Relaxed structures from a DFT study of interstitial H in a stack of monoclinic HfO2(001) between TaN(001) electrodes

They can include metastable forms and reference structures, such as a clean host or a free molecule. Learned potentials proposed many of the starting structures, and made any amorphous part.

A periodic cell (Hf60N65O120Ta65), relaxed in r2SCAN:
310
Lattice="11.465 0 0 0.1213 11.555 0 -0.4724 -0.1275 27.6599" pbc="T T T"
Ta 7.611 6.79 0.049
Ta 5.278 8.229 0.007
N 7.337 9.024 0.009
Ta 2.531 10.204 0.023
Ta 6.708 11.212 0.006
Ta 11.375 0.127 0.054
Ta 8.79 2.337 0.056
Ta 1.72 3.254 0.106
Ta 5.933 3.8 0.095
Ta 10.219 4.686 0.143
N 0.945 5.232 0.149
Ta 0.975 7.409 0.139
Ta 9.712 9.346 0.102
N 9.279 11.524 0.108
N 8.077 4.426 0.178
Ta 3.151 5.753 0.221
N 3.082 7.949 0.234
Ta 6.166 1.691 1.979
Ta 5.774 6.415 2.028
Ta 9.904 7.337 2.042
Ta 0.296 9.73 2.017
N 11.377 0.492 2.132
Ta 10.67 2.678 2.067
Ta 4.623 10.765 2.142
N 6.894 11.102 2.125
Ta 2.114 0.694 2.175
N 8.369 2.054 2.191
N 1.432 3.026 2.21
Ta 3.573 3.715 2.2
N 5.963 3.993 2.215
N 10.324 4.976 2.228
N 7.92 6.587 2.171
N 5.147 8.539 2.177
Ta 7.394 8.813 2.188
N 2.491 9.977 2.157
Ta 9.236 0.095 2.256
N 4.066 1.47 2.295
Ta 8.182 4.206 2.347
Ta 1.123 5.299 2.311
N 3.853 5.832 2.256
N 0.559 7.541 2.305
Ta 2.74 7.696 2.273
N 9.51 9.522 2.291
N 7.44 9.247 4.249
N 0.416 9.713 4.233
Ta 11.124 0.42 4.338
N 1.875 1.017 4.345
N 6.3 1.821 4.277
N 10.881 2.596 4.332
N 3.884 3.53 4.337
Ta 10.09 4.547 4.302
N 8.032 5.007 4.303
N 5.567 6.23 4.349
Ta 7.762 7.016 4.306
N 9.963 7.342 4.304
Ta 2.51 10.372 4.299
N 4.624 10.466 4.3
Ta 6.675 11.23 4.344
N 8.746 0.042 4.412
Ta 8.54 2.192 4.415
Ta 1.673 3.286 4.364
Ta 6.164 3.939 4.352
N 0.622 5.176 4.356
Ta 3.333 5.794 4.387
N 2.978 8.045 4.399
Ta 5.347 8.393 4.368
Ta 9.729 9.607 4.4
Ta 4.159 1.195 4.506
Ta 0.744 7.342 4.471
Ta 8.118 4.308 6.298
N 10.301 4.736 6.419
N 7.989 6.691 6.434
Ta 7.245 8.815 6.356
Ta 0.174 10.063 6.442
N 2.45 10.101 6.447
Ta 2.163 0.808 6.531
Ta 10.492 2.58 6.546
N 1.407 3.033 6.498
Ta 3.55 3.865 6.481
N 5.925 4.038 6.524
Ta 1.009 5.201 6.454
N 3.764 6.016 6.542
Ta 10.112 6.918 6.492
Ta 2.656 7.817 6.504
N 0.529 8.009 6.515
N 4.993 8.494 6.484
N 9.483 9.352 6.507
Ta 4.615 10.668 6.478
N 6.922 10.995 6.458
Ta 8.963 0.057 6.608
N 11.317 0.674 6.573
Ta 6.215 1.576 6.574
N 4.081 1.837 6.586
Ta 5.79 6.347 6.627
N 8.302 2.221 6.659
N 8.103 4.445 8.508
Ta 3.002 5.85 8.544
Ta 0.567 7.218 8.513
N 4.808 10.409 8.531
Ta 4.268 0.898 8.562
Ta 1.876 3.193 8.598
N 3.829 3.825 8.615
Ta 5.99 4.224 8.648
Ta 10.129 4.963 8.554
Ta 7.702 6.623 8.638
N 9.876 7.187 8.603
Ta 5.404 8.369 8.555
N 7.371 8.863 8.584
Ta 9.499 9.529 8.628
N 0.063 9.878 8.622
Ta 2.018 10.37 8.55
Ta 7.041 11.097 8.619
Ta 10.922 0.529 8.687
N 1.989 0.995 8.677
N 2.602 8.157 8.746
N 6.245 1.742 8.817
Ta 8.444 1.917 8.762
N 10.468 2.751 8.806
N 0.916 5.081 8.761
N 5.432 6.227 8.924
N 8.924 -0.007 9.677
O 10.054 5.074 10.584
O 0.39 7.421 10.626
O 5.131 8.252 10.599
O 1.66 10.187 10.634
O 6.667 10.875 10.602
O 4.056 -0.009 10.673
O -0.056 1.263 10.686
O 2.359 3.062 10.676
O 6.299 4.196 10.717
O 3.117 6.176 10.693
O 9.42 8.917 10.681
O 7.681 6.672 10.837
Hf 2.233 8.178 10.833
Hf 10.545 3.154 11.064
Hf 5.748 6.224 11.142
Hf 3.446 1.61 11.538
Hf 9.951 7 11.509
Hf 8.479 10.483 11.455
Hf 5.125 9.994 11.638
Hf 7.207 2.609 11.738
Hf 2.535 4.686 11.944
Hf 0.591 11.368 11.945
O 5.252 2.138 12.181
O 0.55 4.32 12.226
O 3.336 9.046 12.301
O 10.086 11.202 12.357
O 9.216 2.827 12.629
O 4.518 5.038 12.699
O 2.244 0.497 12.781
O 6.915 9.721 12.828
O 7.619 0.718 12.954
O 5.686 7.248 13.035
O 9.779 5.511 13.135
O 3.021 2.974 13.205
O 0.882 9.746 13.209
O 9.163 8.217 13.284
O 6.929 3.692 13.456
O 2.241 6.003 13.506
O 4.695 10.82 13.499
O 0 1.274 13.572
Hf 0.198 5.561 13.942
Hf 9.474 0.925 13.983
Hf 4.943 3.279 14.016
Hf 7.294 7.95 14.047
Hf 2.763 10.102 14.026
Hf 4.117 6.529 14.312
Hf 10.915 8.768 14.301
Hf 8.67 4.312 14.35
Hf 6.47 11.255 14.396
Hf 1.683 1.931 14.477
O 7.726 6.09 14.784
O 3.289 8.35 14.828
O 9.994 10.641 14.794
O 5.478 1.52 14.86
O 0.826 3.746 14.863
O 4.998 4.893 15.344
O 0.382 7.18 15.329
O 2.639 0.25 15.395
O 9.531 2.571 15.351
O 7.301 9.521 15.385
O 7.987 0.517 15.65
O 3.467 2.81 15.737
O 10.305 5.097 15.67
O 5.767 7.448 15.683
O 1.285 9.711 15.692
O 7.543 3.927 16.19
O 3.017 6.2 16.162
O 9.837 8.497 16.162
O 5.345 10.866 16.186
O 0.685 1.613 16.291
Hf 4.332 1.123 16.645
Hf -0.244 3.424 16.626
Hf 6.642 5.741 16.601
Hf 2.104 8.014 16.579
Hf 9.02 10.361 16.601
Hf 8.041 2.151 17.029
Hf 10.366 6.732 17
Hf 5.829 9.069 17.023
Hf 1.307 11.329 17.028
Hf 3.478 4.451 17.053
O 8.367 6.399 17.426
O 3.827 8.722 17.436
O 10.75 11.1 17.372
O 6.06 1.761 17.511
O 1.494 4.082 17.488
O 0.793 7.01 17.944
O 3.049 0.092 18.009
O 9.933 2.384 18.022
O 5.375 4.715 18.015
O 7.706 9.33 17.96
O 1.549 9.465 18.244
O 8.346 0.253 18.258
O 10.671 4.836 18.286
O 6.114 7.167 18.328
O 3.802 2.566 18.379
O 5.449 10.145 18.846
O 0.8 0.796 18.949
O 7.681 3.182 18.886
O 3.109 5.502 18.86
O 10.004 7.675 18.861
Hf 10.255 0.507 19.227
Hf 8.005 7.424 19.242
Hf 3.447 9.777 19.2
Hf 5.682 2.851 19.317
Hf 1.094 5.169 19.264
Hf 0.28 8.436 19.588
Hf 7.178 10.832 19.601
Hf 2.503 1.6 19.723
Hf 9.433 3.83 19.676
Hf 4.844 6.129 19.695
O 10.606 10.126 19.834
O 8.492 5.624 20.108
O 3.999 7.977 20.081
O 6.239 1.122 20.221
O 1.601 3.429 20.201
O 1.215 6.809 20.526
O 8.015 9.126 20.5
O 3.547 11.453 20.603
O 10.315 2.153 20.674
O 5.733 4.466 20.677
O 1.981 9.371 20.759
O 8.741 0.112 20.863
O 11.011 4.744 20.907
O 6.549 6.994 21.011
O 4.223 2.454 21.079
O 3.656 5.763 21.504
O 10.714 8.112 21.521
O 6.125 10.545 21.475
O 1.536 1.326 21.56
O 8.285 3.438 21.627
Hf 9.728 9.854 21.744
Hf 2.767 7.617 21.772
Hf 0.448 3.065 21.931
Hf 7.414 5.248 21.905
Hf 5.135 0.809 22.028
O 0.056 10.862 22.127
Hf 2.146 10.985 22.12
Hf 6.463 8.738 22.154
Hf 8.729 1.574 22.273
Hf 10.842 6.277 22.445
Hf 4.233 4.126 22.494
O 4.532 8.169 22.751
O 8.906 6.01 22.988
O 8.319 8.903 22.987
O 6.849 1.348 23.102
O 2.272 3.412 23.078
O 1.504 6.691 23.202
O 4.011 11.176 23.195
O 5.935 5.044 23.296
O 2.291 9.113 23.259
O 10.454 2.008 23.364
O 0.003 4.499 23.384
O 9.186 11.288 23.437
O 4.554 2.215 23.736
Hf -0.374 -0.064 24.071
O 1.592 0.431 24.053
O 6.157 9.463 24.079
O 10.826 7.079 24.333
O 3.598 5.071 24.367
Hf 4.106 9.382 24.398
O -0.293 9.622 24.474
Hf 1.601 5.016 24.558
Hf 7.962 10.116 24.647
Hf 2.731 1.887 24.705
Hf 1.068 8.263 24.725
Hf 6.122 1.834 25.228
Hf 5.314 5.793 25.324
Hf 10.192 2.737 25.525
O 1.238 3.125 25.534
Hf 9.22 6.699 25.458
O 8.22 2.232 25.564
O 7.22 6.424 25.569
O 4.573 7.774 25.555
O 6.756 11.386 25.643
O 5.734 3.79 25.718
O 9.838 4.737 25.683
O 8.913 8.82 25.719
O 2.422 9.545 25.692
O 10.662 0.672 25.807
O 1.5 6.544 25.905
N -0.04 9.377 27.377
N 6.091 1.652 27.47
N 5.009 5.856 27.503
N 1.559 0.753 27.65
Ta 3.802 1.216 27.603
N 10.544 2.503 27.586
N 9.462 6.853 27.557
N 4.26 10.449 27.607
N 3.35 3.441 27.656
